Relaxed structures: Fm-3m Cu(111) on I-42d CuBS2(103)

8 cells of Cu(111) on 1 of CuBS2(103), with [10-1] along [010]; the film is strained by −0.3% and −1.5% in the plane and +0.6% along its normal. The learned potential PET-MAD placed the film on the substrate, for up to three pairs of terminations. DFT then relaxed up to 6 Å on each side of the interface, with the rest of the substrate held and the rest of the film rigid, and the same atoms of each slab alone.

The interface (B14Cu62S28), relaxed in r2SCAN+rVV10:
104
Lattice="4.9743 0 0 -2.4872 8.7166 0 0 0 43.2" pbc="T T F"
S 1.217 3.011 6.685
S 0.95 0.048 7.489
B 0.415 1.846 7.696
Cu 2.372 3.895 8.411
S -1.256 5.816 8.397
B 2.723 7.382 8.515
S 4.021 2.274 8.93
Cu 2.428 0.672 9.172
S 1.145 7.501 9.407
B -0.013 5.953 9.88
S 1.003 4.37 10.179
B -0.03 2.75 10.543
S 1.23 1.325 10.975
Cu 2.493 8.133 11.106
S -0.981 6.484 11.488
Cu 2.47 4.859 11.807
S 3.721 2.995 12.007
B 2.487 1.566 12.443
S 0.981 8.635 12.765
B 0 6.988 13.086
S 1.244 5.566 13.543
Cu 0 3.695 13.729
S 1.507 2.048 14.05
Cu 0 0.401 14.372
S -1.244 7.245 14.557
B 2.487 5.824 15.015
S 3.468 4.177 15.336
B 2.487 2.53 15.658
S 3.731 1.108 16.115
Cu 0 7.953 16.3
S 1.507 6.306 16.622
Cu 0 4.659 16.943
S 1.244 2.787 17.129
B 0 1.365 17.586
S -1.506 8.435 17.908
B 2.487 6.788 18.229
S -1.244 5.366 18.686
Cu 2.487 3.494 18.872
S 4.007 1.875 19.199
Cu 2.532 0.201 19.455
S 1.248 7.044 19.698
B -0.001 5.607 20.135
S 1.018 3.996 20.515
B 0.022 2.361 20.821
S 1.276 0.917 21.166
Cu 2.549 7.762 21.42
S -0.962 6.098 21.761
Cu 2.456 4.45 22.244
S 3.778 2.592 22.334
B 2.491 1.168 22.628
B 0.366 6.525 22.989
S 1.037 8.229 23.003
S 1.203 5.287 23.998
S 1.596 1.551 24.221
Cu 0.043 3.245 24.268
Cu -2.442 8.688 24.524
Cu 2.445 5.987 26.172
Cu 2.515 1.606 26.305
Cu -0.048 5.942 26.297
Cu -0.033 1.616 26.407
Cu 1.21 3.788 26.421
Cu 3.7 3.794 26.362
Cu 1.218 8.127 26.447
Cu -1.236 8.108 26.465
Cu 2.48 0.152 28.446
Cu 1.25 2.308 28.418
Cu 3.709 2.32 28.41
Cu -0.016 4.493 28.419
Cu 2.472 4.513 28.382
Cu -1.262 6.641 28.376
Cu 1.224 6.651 28.387
Cu -0.009 0.148 28.45
Cu 1.246 0.861 30.491
Cu 3.734 0.862 30.492
Cu 0.002 3.037 30.461
Cu 2.492 3.047 30.47
Cu -1.243 5.215 30.466
Cu 1.247 5.215 30.474
Cu -0.001 7.389 30.459
Cu 2.489 7.389 30.452
Cu 0.022 1.601 32.534
Cu 2.509 1.601 32.534
Cu 1.265 3.78 32.534
Cu 3.752 3.78 32.534
Cu 0.022 5.959 32.534
Cu 2.509 5.959 32.534
Cu -1.222 8.138 32.534
Cu 1.265 8.138 32.534
Cu 0.017 0.163 34.578
Cu 2.504 0.163 34.578
Cu 1.26 2.342 34.578
Cu 3.748 2.342 34.578
Cu 0.017 4.521 34.578
Cu 2.504 4.521 34.578
Cu -1.227 6.7 34.578
Cu 1.26 6.7 34.578
Cu 1.261 0.896 36.618
Cu 3.748 0.896 36.618
Cu 0.018 3.076 36.618
Cu 2.505 3.076 36.618
Cu -1.226 5.255 36.618
Cu 1.261 5.255 36.618
Cu 0.018 7.434 36.618
Cu 2.505 7.434 36.618

The strained slab of Fm-3m Cu(111) alone (Cu48), relaxed in r2SCAN+rVV10:
48
Lattice="4.9743 0 0 -2.4872 8.7166 0 0 0 24" pbc="T T F"
Cu -0.015 1.589 6.867
Cu 2.472 1.589 6.866
Cu 1.228 3.768 6.867
Cu 3.716 3.768 6.867
Cu -0.015 5.947 6.867
Cu 2.472 5.947 6.867
Cu -1.258 8.126 6.867
Cu 1.229 8.126 6.867
Cu -0.012 0.141 8.906
Cu 2.475 0.141 8.906
Cu 1.232 2.32 8.906
Cu 3.719 2.32 8.906
Cu -0.012 4.499 8.907
Cu 2.475 4.499 8.906
Cu -1.257 6.678 8.906
Cu 1.23 6.678 8.906
Cu 1.235 0.869 10.964
Cu 3.722 0.869 10.964
Cu -0.008 3.048 10.964
Cu 2.479 3.048 10.964
Cu -1.252 5.227 10.964
Cu 1.236 5.227 10.964
Cu -0.008 7.406 10.964
Cu 2.479 7.406 10.964
Cu 0.003 1.613 13.022
Cu 2.49 1.613 13.022
Cu 1.246 3.793 13.022
Cu 3.733 3.793 13.022
Cu 0.003 5.972 13.022
Cu 2.49 5.972 13.022
Cu -1.241 8.151 13.022
Cu 1.246 8.151 13.022
Cu -0.002 0.175 15.066
Cu 2.485 0.175 15.066
Cu 1.241 2.354 15.066
Cu 3.728 2.354 15.066
Cu -0.002 4.534 15.066
Cu 2.485 4.534 15.066
Cu -1.246 6.713 15.066
Cu 1.241 6.713 15.066
Cu 1.242 0.909 17.107
Cu 3.729 0.909 17.107
Cu -0.002 3.088 17.107
Cu 2.485 3.088 17.107
Cu -1.245 5.267 17.107
Cu 1.242 5.267 17.107
Cu -0.002 7.447 17.107
Cu 2.485 7.447 17.107

The interface (B14Cu62S28), relaxed in r2SCAN+rVV10:
104
Lattice="4.9743 0 0 -2.4872 8.7166 0 0 0 43.2" pbc="T T F"
S 4.238 2.292 7.045
Cu 2.61 3.634 7.288
S 1.152 7.346 7.427
Cu 2.886 0.681 7.802
S 0.986 4.412 8.423
B 0.377 6.157 8.484
B -0.042 2.713 8.751
S 1.232 1.282 9.212
Cu 2.366 8.104 9.243
S -0.96 6.516 9.752
Cu 2.5 4.856 10.044
S 3.738 2.974 10.27
B 2.47 1.548 10.695
S 0.994 8.628 11.017
B -0.002 7.001 11.377
S 1.248 5.566 11.808
Cu 0.002 3.692 12.003
S 1.507 2.048 12.317
Cu 0 0.401 12.638
S -1.244 7.245 12.823
B 2.487 5.824 13.281
S 3.468 4.177 13.602
B 2.487 2.53 13.924
S 3.731 1.108 14.381
Cu 0 7.953 14.567
S 1.507 6.306 14.888
Cu 0 4.659 15.21
S 1.244 2.787 15.395
B 0 1.365 15.852
S -1.506 8.435 16.174
B 2.487 6.788 16.495
S -1.244 5.366 16.953
Cu 2.487 3.494 17.138
S 3.994 1.847 17.46
Cu 2.487 0.2 17.781
S 1.244 7.045 17.966
B 0 5.623 18.424
S 0.981 3.976 18.745
B 0 2.33 19.054
S 1.234 0.893 19.485
Cu 2.504 7.731 19.715
S -0.973 6.095 20.064
Cu 2.471 4.468 20.36
S 3.713 2.586 20.507
B 2.476 1.152 20.942
S 0.972 8.222 21.286
B 0.017 6.584 21.691
S 1.295 5.213 22.128
Cu 0.054 3.372 22.181
S 1.44 1.653 22.497
Cu -2.355 8.56 22.771
S -1.138 6.779 23.286
B 2.511 5.416 23.624
S 3.488 3.754 23.752
B 2.566 2.119 23.922
S 3.772 0.766 24.342
Cu 2.314 5.878 25.747
Cu 1.169 3.71 25.939
Cu -0.107 5.894 25.906
Cu 2.334 1.564 25.992
Cu 3.674 3.759 26.023
Cu -1.374 8.028 26.023
Cu 1.1 8.025 26.037
Cu -0.049 1.551 26.07
Cu 1.152 2.271 28.04
Cu -0.084 4.44 28.014
Cu 2.402 4.442 28.018
Cu -1.353 6.589 27.965
Cu 1.15 6.6 27.988
Cu 2.374 0.083 28.05
Cu 4.868 0.073 28.064
Cu 3.628 2.269 28.069
Cu 1.155 0.804 30.109
Cu 3.64 0.802 30.114
Cu -0.083 2.988 30.103
Cu 2.396 2.989 30.111
Cu -1.324 5.168 30.092
Cu 1.161 5.163 30.077
Cu -0.091 7.333 30.082
Cu 2.403 7.331 30.085
Cu -0.066 1.546 32.164
Cu 2.421 1.546 32.164
Cu 1.177 3.726 32.164
Cu 3.664 3.726 32.164
Cu -0.067 5.905 32.164
Cu 2.421 5.905 32.164
Cu -1.31 8.084 32.164
Cu 1.177 8.084 32.164
Cu 2.416 0.108 34.207
Cu 4.903 0.108 34.207
Cu 1.172 2.287 34.207
Cu 3.659 2.287 34.207
Cu -0.071 4.467 34.207
Cu 2.416 4.467 34.207
Cu -1.315 6.646 34.207
Cu 1.172 6.646 34.207
Cu 1.173 0.842 36.248
Cu 3.66 0.842 36.248
Cu -0.071 3.021 36.248
Cu 2.416 3.021 36.248
Cu -1.314 5.2 36.248
Cu 1.173 5.2 36.248
Cu -0.071 7.38 36.248
Cu 2.416 7.38 36.248
